Relaxed structures from a DFT study of an ordered monolayer of the carboxylic acid C9H18O2 (R-COOH → RCOO* + H*, R = octyl, H* on a surface anion) on bare α-Al2O3(0001)

They can include metastable forms, forms that only their symmetry keeps from distorting, and reference structures, such as a clean host or a free molecule. Many lattices were held, and may come from another functional. Learned potentials proposed many of the starting structures, and made any amorphous part.

A slab (8 Al, 9 C, 18 H and 14 O atoms), relaxed in rev-vdW-DF2 with the first 5 atoms held:
49
Lattice="4.4914 -1.5559 0 -0.8983 4.6676 0 0 0 36" pbc="T T F"
Al 0.001 0 1
O 2.917 -0.966 1.137
O 1.299 1.069 1.137
O 3.871 1.453 1.137
Al 0.899 2.593 2.002
Al 2.697 0.518 2.302
O -0.214 1.619 3.289
O 2.295 2.111 3.303
O 0.617 4.047 3.306
Al 4.488 -1.553 4.184
Al 0.904 2.594 4.637
O 3.126 -1.069 5.507
O 1.09 0.963 5.522
O 3.865 1.631 5.491
Al 2.665 0.512 6.447
Al -0.863 4.599 6.785
O 1.581 -0.495 7.605
O 2.492 1.96 7.639
O 4.152 -0.065 7.829
Al 1.022 2.603 8.281
H 3.598 -0.13 8.715
O 2.993 0 10.143
O 0.995 2.706 10.066
C 1.333 3.823 10.658
H -0.342 4.346 11.804
C 0.707 4.056 12.011
H 2.31 1.4 12.298
H 0.647 3.087 12.535
C 2.297 0.449 12.857
H 3.357 0.167 12.997
H 0.574 0.928 14.079
C 1.634 0.637 14.219
H 2.349 2.649 14.568
H 1.607 -0.331 14.757
C 2.33 1.676 15.095
H 3.391 1.386 15.226
H 0.622 2.146 16.336
C 1.68 1.846 16.466
H 3.313 -0.823 16.856
H 1.652 0.866 16.98
C 2.385 2.861 17.363
H 3.442 2.559 17.492
H 0.681 3.34 18.597
C 1.727 3.011 18.734
H 3.419 0.321 19.2
H 1.669 2.02 19.218
C 3.351 -0.68 19.656
H 4.38 -1.019 19.86
H 2.835 -0.575 20.623

A slab (8 Al, 9 C, 18 H and 14 O atoms), relaxed in rev-vdW-DF2 with the first 5 atoms held:
49
Lattice="4.4914 -1.5559 0 -0.8983 4.6676 0 0 0 36" pbc="T T F"
Al 0.001 0 1
O 2.917 -0.966 1.137
O 1.299 1.069 1.137
O 3.871 1.453 1.137
Al 0.899 2.593 2.002
Al 2.695 0.519 2.302
O -0.217 1.624 3.3
O 2.3 2.111 3.301
O 0.613 4.043 3.295
Al 0.005 0.003 4.182
Al 0.897 2.586 4.641
O 3.087 -1.062 5.493
O 1.111 0.946 5.504
O -0.622 3.231 5.519
Al 2.711 0.535 6.454
Al 3.52 3.104 6.776
O 1.525 -0.488 7.678
O 4.081 -0.046 7.672
O 2.399 1.986 7.68
Al 0.855 2.476 8.357
H 1.688 0.06 8.546
O 1.517 0.532 9.951
O 0.399 2.968 10.07
C 0.151 4.167 10.503
H 2.949 2.009 11.643
H 4.256 -0.911 11.731
C -0.715 4.291 11.728
H 1.868 0.048 13.03
H 0.474 3.013 13.025
C 0.085 4.049 13.018
H 4.24 -0.88 14.228
H 2.845 2.091 14.256
C -0.756 4.308 14.267
H 1.818 0.073 15.568
H 0.371 3.061 15.636
C 0.01 4.108 15.574
H 4.203 -0.746 16.748
H 2.761 2.241 16.826
C -0.822 4.433 16.815
H 1.754 0.21 18.107
C -0.055 4.247 18.124
H 0.305 3.201 18.193
H 4.153 -0.595 19.29
H 2.699 2.4 19.377
C -0.881 4.583 19.366
H 1.69 0.362 20.697
C -0.109 4.393 20.671
H 0.225 3.347 20.785
H 0.173 -0.021 21.547

A slab (8 Al, 9 C, 18 H and 14 O atoms), relaxed in rev-vdW-DF2 with the first 5 atoms held:
49
Lattice="4.4914 -1.5559 0 -0.8983 4.6676 0 0 0 36" pbc="T T F"
Al 0.001 0 1
O 2.917 -0.966 1.137
O 1.299 1.069 1.137
O 3.871 1.453 1.137
Al 0.899 2.593 2.002
Al 2.694 0.518 2.302
O -0.218 1.624 3.304
O 2.297 2.109 3.306
O 0.61 4.043 3.29
Al 0.003 0.001 4.187
Al 0.895 2.586 4.637
O 3.073 -1.053 5.491
O 1.105 0.938 5.508
O -0.609 3.242 5.523
Al 2.705 0.548 6.447
Al 3.517 3.115 6.787
O 4.045 -0.026 7.638
O 2.375 1.99 7.609
O 1.464 -0.452 7.835
Al 0.844 2.481 8.283
H 1.691 0.062 8.722
O 2.11 0.518 10.145
O 0.933 2.434 10.07
C 1.738 1.594 10.664
H 3.1 2.689 11.821
C 2.25 2.006 12.023
H 0.844 3.601 12.373
H 2.671 1.117 12.518
C 1.22 2.711 12.906
H 0.349 2.045 13.051
H 3.561 -0.898 14.123
C 1.79 3.104 14.268
H 1.288 0.036 14.67
H 2.184 2.206 14.783
C 0.775 3.796 15.174
H -0.103 3.135 15.313
H 3.113 0.176 16.402
C 2.244 -0.496 16.54
H 0.836 1.085 16.984
H 1.746 3.263 17.03
C 1.234 0.173 17.469
H -0.535 4.17 17.605
H 2.671 1.221 18.694
C 1.817 0.533 18.836
H 2.238 -0.376 19.302
H 0.358 2.075 19.336
C 0.799 1.167 19.78
H -0.029 0.47 19.994
H 1.254 1.452 20.742

A slab (24 Al, 18 C, 36 H and 40 O atoms), relaxed in rev-vdW-DF2 with the first 15 atoms held:
118
Lattice="2.6948 7.7793 0 -5.3896 6.2234 0 0 0 36" pbc="T T F"
Al -0.897 4.668 1
Al -5.389 6.224 1
Al -1.796 9.335 1
O -0.621 3.009 1.137
O -2.472 5.258 1.137
O 0.401 5.737 1.137
O -4.091 7.293 1.137
O -1.519 7.677 1.137
O 1.121 8.369 1.137
O -3.37 9.925 1.137
O -0.498 10.404 1.137
O -2.417 12.344 1.137
Al 0.899 2.594 2.002
Al -3.592 4.149 2.002
Al 0.001 7.261 2.002
Al -1.793 2.077 2.305
Al 1.792 5.186 2.301
Al -2.692 6.739 2.298
O -0.209 1.616 3.327
O -2.193 3.672 3.298
O 0.603 4.039 3.295
O -3.877 5.607 3.315
O -1.112 6.286 3.286
O 1.411 6.787 3.318
O -3.101 8.32 3.291
O -0.271 8.714 3.284
O -2.023 10.968 3.285
Al -1.809 9.339 4.142
Al -0.897 4.675 4.197
Al -5.378 6.221 4.229
Al 0.045 7.261 4.625
Al -0.919 11.928 4.632
Al 0.878 2.589 4.653
O -1.492 7.898 5.418
O -0.703 10.288 5.443
O -0.649 3.187 5.543
O -2.312 5.137 5.505
O 0.199 5.624 5.483
O -3.203 9.802 5.456
O -4.268 7.158 5.608
O 1.345 8.303 5.551
O -2.402 12.577 5.553
Al -2.579 6.772 6.333
Al 0.8 9.873 6.429
Al 1.75 5.199 6.496
Al -1.802 9.298 6.709
Al -0.955 4.619 6.843
Al -5.364 6.2 6.882
O -1.356 6.189 7.626
O -2.901 8.13 7.588
O -0.263 8.882 7.611
O -2.262 10.794 7.554
O -2.086 3.489 7.704
O 0.583 4.251 7.657
O 1.518 6.703 7.666
O -0.124 1.526 8.076
O -3.937 5.552 8.066
Al -0.064 7.233 8.2
Al -4.172 9.035 8.323
Al -0.974 11.551 8.385
H -3.328 6.186 8.505
H -0.602 1.225 8.914
O -3.296 9.585 9.866
O -0.1 7.162 10.005
O -1.424 10.904 10.068
O 1.776 8.33 10.48
C -2.273 10.026 10.488
C 0.91 7.478 10.773
H 0.379 4.767 11.394
H -2.579 7.452 11.446
H -0.961 5.764 11.942
C -2.045 9.489 11.883
H -3.928 8.445 11.992
H -0.959 9.331 12.004
C 0.965 6.732 12.098
C 0.08 5.485 12.18
C -2.861 8.234 12.176
H 2.026 6.498 12.296
H -2.302 10.307 12.586
H -0.574 2.856 12.906
H 0.675 7.455 12.886
H -3.399 5.713 13.067
H -1.855 3.943 13.453
C 0.125 4.81 13.552
H -4.669 6.809 13.606
C -2.703 7.69 13.593
C -0.821 3.613 13.677
H 1.158 4.486 13.783
C -3.629 6.495 13.819
H -1.653 7.399 13.784
H -0.135 5.553 14.331
H -2.94 8.485 14.327
H 1.179 8.803 14.468
H -1.612 11.721 14.646
H -0.09 9.914 14.999
C -0.785 2.968 15.064
C -3.563 5.889 15.219
C 0.941 9.576 15.225
H -2.869 12.85 15.162
H 0.244 2.621 15.281
H -2.532 5.546 15.432
C -1.843 12.504 15.397
H -1.012 3.735 15.83
H -3.784 6.672 15.971
H 0.244 6.969 16.031
H -2.586 9.926 16.198
H -1.033 8.077 16.58
C 0.974 8.94 16.616
H -0.69 0.826 16.835
H 1.545 4.825 16.759
C 0.009 7.763 16.76
C -1.827 11.882 16.793
C -2.807 10.718 16.934
H -0.802 11.54 17.025
H 0.738 9.71 17.373
H -2.064 12.662 17.54
H 0.056 7.316 17.765
H -2.762 10.264 17.936

A slab (24 Al, 18 C, 36 H and 40 O atoms), relaxed in rev-vdW-DF2 with the first 15 atoms held:
118
Lattice="1.7966 12.4468 0 -4.4914 1.5559 0 0 0 36" pbc="T T F"
Al -4.49 1.556 1
Al -0.897 4.668 1
Al -1.796 9.335 1
O -1.574 0.59 1.137
O -3.192 2.625 1.137
O -0.621 3.009 1.137
O -2.472 5.258 1.137
O 0.401 5.737 1.137
O -1.519 7.677 1.137
O 1.121 8.369 1.137
O -0.498 10.404 1.137
O -2.417 12.344 1.137
Al -3.592 4.149 2.002
Al 0.001 7.261 2.002
Al -0.897 11.929 2.002
Al -1.798 2.062 2.3
Al -2.686 6.76 2.3
Al 0.895 9.847 2.31
O -0.193 1.617 3.307
O -2.147 3.66 3.344
O -3.87 5.578 3.309
O -1.13 6.27 3.299
O -3.103 8.329 3.295
O -0.294 8.707 3.282
O -2.013 10.968 3.291
O 0.489 11.458 3.284
O -1.181 13.417 3.316
Al -0.857 4.706 4.207
Al -1.796 9.345 4.213
Al 1.76 12.411 4.199
Al -3.571 4.129 4.523
Al 0.013 7.286 4.66
Al -0.904 11.914 4.673
O -1.367 0.507 5.502
O 0.202 5.584 5.497
O -1.531 7.882 5.464
O -3.184 9.835 5.488
O -0.68 10.284 5.493
O -2.426 12.58 5.475
O -3.363 2.632 5.643
O -2.343 5.091 5.587
O -0.456 3.121 5.693
Al -2.635 6.842 6.525
Al -1.819 2.001 6.601
Al 0.856 9.814 6.58
Al -1.813 9.364 6.839
Al -2.711 13.866 6.825
Al -0.887 4.714 6.872
Al -3.552 4.096 7.111
O -2.987 8.244 7.63
O -2.966 1.06 7.654
O -2.001 3.542 7.664
O -3.824 5.766 7.731
O -1.271 6.243 7.653
O -0.309 8.878 7.681
O -2.206 10.887 7.678
O 0.602 11.322 7.661
O -0.354 1.475 7.765
Al -0.005 7.286 8.293
Al -0.927 11.886 8.29
H -0.592 1.308 8.805
H -3.74 6.091 8.761
O 0.673 4.882 10.124
O -0.003 7.051 10.083
O -0.778 12.033 10.068
O -0.805 1 10.198
C 0.236 5.922 10.684
C 0.125 12.701 10.722
H -2.142 5.243 11.733
H -1.023 3.905 12.033
H -1.387 10.977 12.043
C -0.102 5.862 12.153
C 0.052 12.56 12.229
C -1.3 4.919 12.374
H -0.334 6.877 12.513
H 0.212 10.417 12.533
H -2.402 0.94 12.568
H -0.748 0.32 12.65
H 0.776 5.483 12.706
C -0.532 11.221 12.694
H -3.781 4.267 13.424
H -2.534 9.755 13.716
H -2.672 2.932 13.758
C -1.745 4.884 13.835
C -2.939 3.959 14.075
C -1.009 11.217 14.145
H -2.007 5.91 14.166
H -1.683 12.085 14.302
H -1.077 9.069 14.449
H -0.899 4.566 14.475
C -1.768 9.935 14.496
H -0.161 11.36 14.84
H -0.937 1.734 15.145
H 0.475 7.019 15.32
H -4.302 1.971 15.491
C -3.397 3.936 15.534
C -0.087 1.445 15.794
H -3.67 4.963 15.847
C -2.456 9.97 15.861
H -3.113 10.861 15.911
H -2.634 7.826 16.132
C -3.29 8.72 16.145
H -2.548 3.638 16.179
H -1.701 10.103 16.661
H -1.138 5.819 16.92
H -0.773 13.16 16.882
C -0.544 1.44 17.254
H 0.391 11.883 17.299
H -0.84 2.466 17.542
C 0.443 7.219 17.472
H -0.206 8.115 17.478
C 0.096 12.923 17.518
C -0.402 5.97 17.727
H 0.23 5.067 17.772
H -4.177 2.733 17.9
H -3.327 8.913 18.298
H -0.235 12.962 18.568
H -0.956 6.039 18.677

A slab (24 Al, 18 C, 36 H and 40 O atoms), relaxed in rev-vdW-DF2 with the first 15 atoms held:
118
Lattice="2.6948 7.7793 0 -5.3896 6.2234 0 0 0 36" pbc="T T F"
Al -0.897 4.668 1
Al -5.389 6.224 1
Al -1.796 9.335 1
O -0.621 3.009 1.137
O -2.472 5.258 1.137
O 0.401 5.737 1.137
O -4.091 7.293 1.137
O -1.519 7.677 1.137
O 1.121 8.369 1.137
O -3.37 9.925 1.137
O -0.498 10.404 1.137
O -2.417 12.344 1.137
Al 0.899 2.594 2.002
Al -3.592 4.149 2.002
Al 0.001 7.261 2.002
Al -2.692 6.74 2.3
Al 0.892 9.853 2.303
Al -3.587 11.412 2.303
O -0.21 1.616 3.312
O -2.162 3.667 3.323
O 0.592 4.036 3.308
O -3.872 5.618 3.314
O -1.115 6.304 3.286
O 1.394 6.771 3.293
O -3.094 8.341 3.297
O -0.271 8.708 3.285
O -2.017 10.939 3.307
Al -0.901 4.739 4.2
Al 2.668 7.758 4.202
Al -1.763 9.306 4.212
Al -4.49 8.805 4.517
Al -3.571 4.135 4.661
Al 0.01 7.264 4.683
O -2.413 12.579 5.448
O -2.243 5.118 5.506
O 0.224 5.584 5.501
O -1.526 7.872 5.491
O 1.333 8.274 5.51
O -0.673 10.262 5.464
O -4.277 7.287 5.643
O -3.292 9.765 5.561
O -0.47 3.11 5.744
Al -3.551 11.455 6.464
Al -2.636 6.698 6.64
Al 0.819 9.828 6.571
Al -1.759 9.299 6.85
Al -2.683 13.9 6.835
Al -0.945 4.667 6.889
Al -4.455 8.749 7.085
O -2.164 10.888 7.515
O 1.514 6.64 7.632
O -2.072 3.538 7.694
O -3.846 5.712 7.651
O -1.237 6.189 7.723
O -2.919 8.214 7.672
O -0.249 8.857 7.668
O -0.361 1.479 7.778
O 0.675 4.182 7.76
Al 0.011 7.254 8.306
Al -0.949 11.872 8.305
H 1.116 4.422 8.655
H -0.568 1.318 8.796
O -1.284 11.606 10.039
O 0.111 7.331 10.075
O -3.438 10.852 10.051
O 1.931 8.658 10.262
C -2.307 10.961 10.564
C 1.087 7.871 10.753
H -2.514 8.301 11.474
H 0.462 5.455 11.829
C -2.028 10.357 11.927
H -3.893 9.276 11.972
H -0.941 10.193 12.021
C 1.135 7.462 12.214
C -2.829 9.083 12.19
H -0.822 6.553 12.307
C 0.222 6.272 12.529
H 2.192 7.252 12.458
H -2.287 11.13 12.678
H 0.867 8.352 12.818
H -3.232 6.529 13.171
H -0.272 3.736 13.408
H -4.585 7.562 13.635
C -2.681 8.571 13.621
H -1.617 8.349 13.841
H -1.625 4.771 13.866
C -3.53 7.328 13.878
C 0.304 5.743 13.96
C -0.584 4.508 14.139
H 1.351 5.483 14.213
H -2.977 9.37 14.331
H 0.001 6.528 14.68
H -4.021 4.771 14.834
H -1.111 1.897 14.951
C -3.446 6.801 15.31
H -2.676 13.596 15.289
H -2.492 2.923 15.358
C -0.569 3.905 15.543
C -4.322 5.57 15.542
H -2.394 6.559 15.556
C -1.459 2.667 15.668
H 0.469 3.639 15.822
H -3.747 7.602 16.014
H -0.895 4.668 16.278
H 0.707 7.802 16.501
H -2.155 10.764 16.472
H -0.707 8.809 16.882
C -4.26 5.026 16.969
H 1.887 5.575 16.994
C -1.489 2.067 17.074
H -3.21 4.787 17.219
C 0.335 8.593 17.172
C -2.44 11.568 17.172
H -0.456 1.827 17.388
H -4.569 5.82 17.674
H -1.854 2.83 17.787
H 0.32 8.184 18.194
H -2.35 11.167 18.194

A slab (16 Al, 9 C, 18 H and 26 O atoms), relaxed in rev-vdW-DF2 with the first 10 atoms held:
69
Lattice="2.6948 7.7793 0 -4.4914 1.5559 0 0 0 36" pbc="T T F"
Al -4.49 1.556 1
Al -0.897 4.668 1
O -1.574 0.59 1.137
O -3.192 2.625 1.137
O -0.621 3.009 1.137
O -2.472 5.258 1.137
O 0.401 5.737 1.137
O -1.519 7.677 1.137
Al -3.592 4.149 2.002
Al 0.001 7.261 2.002
Al -1.797 2.07 2.303
Al -2.69 6.747 2.301
O -0.201 1.622 3.292
O -2.173 3.669 3.318
O 0.623 4.041 3.306
O -1.124 6.282 3.301
O 1.39 6.778 3.292
O -0.296 8.729 3.307
Al -0.88 4.673 4.215
Al 2.67 7.779 4.212
Al -3.577 4.138 4.568
Al -0.001 7.278 4.651
O -1.373 0.491 5.461
O 0.166 5.625 5.5
O -1.531 7.879 5.492
O -3.349 2.586 5.583
O -0.545 3.179 5.564
O -2.303 5.135 5.57
Al 1.743 5.25 6.452
Al -1.784 1.987 6.582
Al -0.842 4.657 6.858
Al -1.802 9.247 6.856
Al -3.57 4.075 7.349
O 1.454 6.649 7.585
O -2.948 1.053 7.655
O -0.384 1.463 7.692
O -1.971 3.544 7.688
O 0.717 4.212 7.655
O -1.197 6.201 7.843
H -1.885 6.125 8.547
Al 0.143 7.384 8.589
O -1.364 7.699 9.84
H -3.004 2.329 9.897
O 1.286 7.419 10.066
H -0.5 2.302 10.157
C -1.932 8.8 10.152
C -3.773 2.147 10.673
H -2.713 4.678 10.922
C 0 1.883 11.049
H -0.098 4.735 11.195
H -3.207 1.74 11.533
C 0.97 2.903 11.648
H -0.798 1.663 11.778
C 0.308 4.211 12.083
H -2.352 6.908 12.181
H 0.216 6.983 12.435
H -3.019 4.004 12.525
H -0.56 3.984 12.731
C 1.27 5.135 12.83
C 0.644 6.447 13.303
H 2.487 7.573 13.338
H -2.099 1.463 13.691
H -2.813 6.148 13.706
H -0.204 6.228 13.98
C 1.645 7.355 14.02
C -1.657 0.886 14.521
H 2.088 6.805 14.872
H -0.9 1.525 15.004
H 0.235 8.478 15.252

A slab (16 Al, 9 C, 18 H and 26 O atoms), relaxed in rev-vdW-DF2 with the first 10 atoms held:
69
Lattice="2.6948 7.7793 0 -4.4914 1.5559 0 0 0 36" pbc="T T F"
Al -4.49 1.556 1
Al -0.897 4.668 1
O -1.574 0.59 1.137
O -3.192 2.625 1.137
O -0.621 3.009 1.137
O -2.472 5.258 1.137
O 0.401 5.737 1.137
O -1.519 7.677 1.137
Al -3.592 4.149 2.002
Al 0.001 7.261 2.002
Al -1.792 2.077 2.306
Al -2.695 6.739 2.301
O -0.228 1.615 3.31
O -2.208 3.671 3.286
O 0.609 4.066 3.309
O -1.098 6.284 3.289
O 1.43 6.778 3.327
O -0.282 8.703 3.302
Al -4.462 1.571 4.248
Al -0.929 4.655 4.193
Al 0.019 7.258 4.539
Al 0.895 2.598 4.668
O -3.387 2.509 5.498
O -0.638 3.238 5.476
O -2.27 5.178 5.485
O 0.216 5.721 5.593
O -1.411 7.812 5.595
O 1.266 8.216 5.578
Al 1.782 5.156 6.547
Al -1.787 2.128 6.599
Al -0.889 4.595 6.802
Al -4.446 1.618 6.92
Al 0.06 7.288 7.225
O 0.643 4.212 7.632
O -2.923 1.139 7.688
O -0.363 1.603 7.685
O -2.065 3.605 7.659
O -1.248 6.182 7.726
O 1.604 6.655 7.65
Al 0.901 2.621 8.307
H -1.468 5.983 8.776
O -3.352 4.223 10.084
O -1.509 5.54 10.105
C -2.243 4.658 10.619
H -1.341 2.139 10.901
H -2.939 2.144 11.657
C -1.892 2.462 11.801
C -1.841 3.997 11.91
H 1.9 7.691 12.048
H -0.83 4.348 12.172
H -2.532 4.337 12.703
H 0.311 7.695 12.82
C -1.297 1.779 13.03
C 1.358 8.03 12.953
H -0.247 2.108 13.159
H -1.979 7.02 13.322
H -1.834 2.113 13.94
H 0.884 5.494 14.017
C 1.924 5.839 14.182
C 1.955 7.368 14.195
H -4.184 1.484 14.32
H -1.389 4.842 14.737
H 1.413 7.73 15.091
H -3.067 4.871 15.329
C -2.051 5.261 15.51
C -2.035 6.79 15.483
H -1.002 7.15 15.652
H 1.857 5.624 16.327
H -1.713 4.87 16.483

A slab (16 Al, 9 C, 18 H and 26 O atoms), relaxed in rev-vdW-DF2 with the first 10 atoms held:
69
Lattice="2.6948 7.7793 0 -4.4914 1.5559 0 0 0 36" pbc="T T F"
Al -4.49 1.556 1
Al -0.897 4.668 1
O -1.574 0.59 1.137
O -3.192 2.625 1.137
O -0.621 3.009 1.137
O -2.472 5.258 1.137
O 0.401 5.737 1.137
O -1.519 7.677 1.137
Al -3.592 4.149 2.002
Al 0.001 7.261 2.002
Al -1.796 2.079 2.301
Al -2.692 6.737 2.302
O -0.217 1.633 3.287
O -2.191 3.681 3.31
O 0.626 4.054 3.332
O -1.11 6.276 3.303
O 1.397 6.767 3.29
O -0.289 8.71 3.275
Al -0.003 0.01 4.153
Al -0.902 4.662 4.228
Al 0.004 7.269 4.615
Al -3.587 4.146 4.657
O 1.325 8.234 5.45
O -3.331 2.492 5.451
O -0.608 3.247 5.525
O -1.522 7.842 5.463
O -2.265 5.173 5.577
O 0.154 5.656 5.568
Al 1.714 5.206 6.347
Al -1.762 2.075 6.475
Al -1.719 9.277 6.707
Al -0.846 4.651 6.944
O -0.378 1.464 7.523
O -2.921 1.118 7.615
O 1.705 6.553 7.625
O 0.746 4.156 7.72
O -2.013 3.573 7.755
Al 0.847 2.457 8.232
O -0.912 6.23 8.204
Al 0.447 7.499 8.346
H -1.798 6.525 8.518
O 1.303 8.126 9.882
O 0.366 1.834 9.966
C -0.297 0.813 10.37
H -1.275 7.522 10.616
H 1.693 6.102 11.497
C -1.725 7.913 11.547
C -4.249 1.656 11.591
H -3.191 1.937 11.709
H -0.644 5.33 11.764
H -0.298 0.508 12.467
H -2.213 5.381 12.574
C -1.155 5.692 12.678
C -1.075 7.219 12.742
H -0.012 7.524 12.807
H 0.002 3.117 13.05
H -1.629 3.161 13.737
H -1.552 7.574 13.677
C -0.587 3.5 13.906
C -0.545 5.029 13.914
H 0.506 5.36 14.024
H -3.876 2.51 14.494
H -1.073 5.398 14.815
H -1.081 0.973 15.038
C -0.073 1.372 15.246
C -0.066 2.9 15.215
H 0.961 3.268 15.396
H -0.678 3.288 16.05
H 0.241 0.987 16.229

A slab (16 Al, 9 C, 18 H and 26 O atoms), relaxed in rev-vdW-DF2 with the first 10 atoms held:
69
Lattice="2.6948 7.7793 0 -4.4914 1.5559 0 0 0 36" pbc="T T F"
Al -4.49 1.556 1
Al -0.897 4.668 1
O -1.574 0.59 1.137
O -3.192 2.625 1.137
O -0.621 3.009 1.137
O -2.472 5.258 1.137
O 0.401 5.737 1.137
O -1.519 7.677 1.137
Al -3.592 4.149 2.002
Al 0.001 7.261 2.002
Al -1.797 2.074 2.301
Al -2.693 6.744 2.302
O -0.219 1.619 3.303
O -2.189 3.666 3.295
O 0.615 4.042 3.295
O -1.115 6.29 3.303
O 1.399 6.788 3.295
O -0.281 8.716 3.309
Al -0.004 0.001 4.193
Al -0.891 4.663 4.191
Al -3.593 4.143 4.612
Al 0 7.27 4.645
O -3.367 2.537 5.517
O -0.602 3.216 5.526
O -2.283 5.139 5.488
O 0.243 5.634 5.493
O -1.544 7.907 5.5
O 1.304 8.248 5.551
Al -2.672 6.716 6.426
Al -1.794 2.078 6.541
Al -4.475 1.575 6.79
Al -0.872 4.71 6.801
O -1.267 6.275 7.583
O -2.973 1.145 7.657
O -0.392 1.53 7.706
O -1.991 3.595 7.699
O 0.656 4.29 7.667
O 1.554 6.697 7.83
Al -3.582 4.173 7.862
Al -0.08 7.334 8.283
H 1.88 6.212 8.698
O -2.432 7.074 10.09
O -0.186 7.225 10.064
C -1.318 6.84 10.604
H -1.738 4.137 10.906
H 0.004 4.483 10.931
C -0.921 4.544 11.532
C -1.201 6.025 11.861
H -1.247 1.759 12.025
H 0.481 2.145 12.033
H -2.136 6.115 12.436
H -0.369 6.421 12.464
C -0.452 2.248 12.621
C -0.78 3.729 12.818
H -3.542 1.437 13.314
H 1.913 7.297 13.348
H -1.713 3.815 13.409
H 0.012 4.19 13.444
C -4.469 1.6 13.9
C -0.294 1.538 13.968
H 0.504 2.046 14.547
H -1.223 1.679 14.555
H -0.407 7.038 14.748
H -2.153 6.707 14.822
C -1.333 7.27 15.3
C -1.618 8.77 15.297
H -3.5 1.522 15.827
H 1.954 7.415 15.878
H -1.216 6.882 16.324
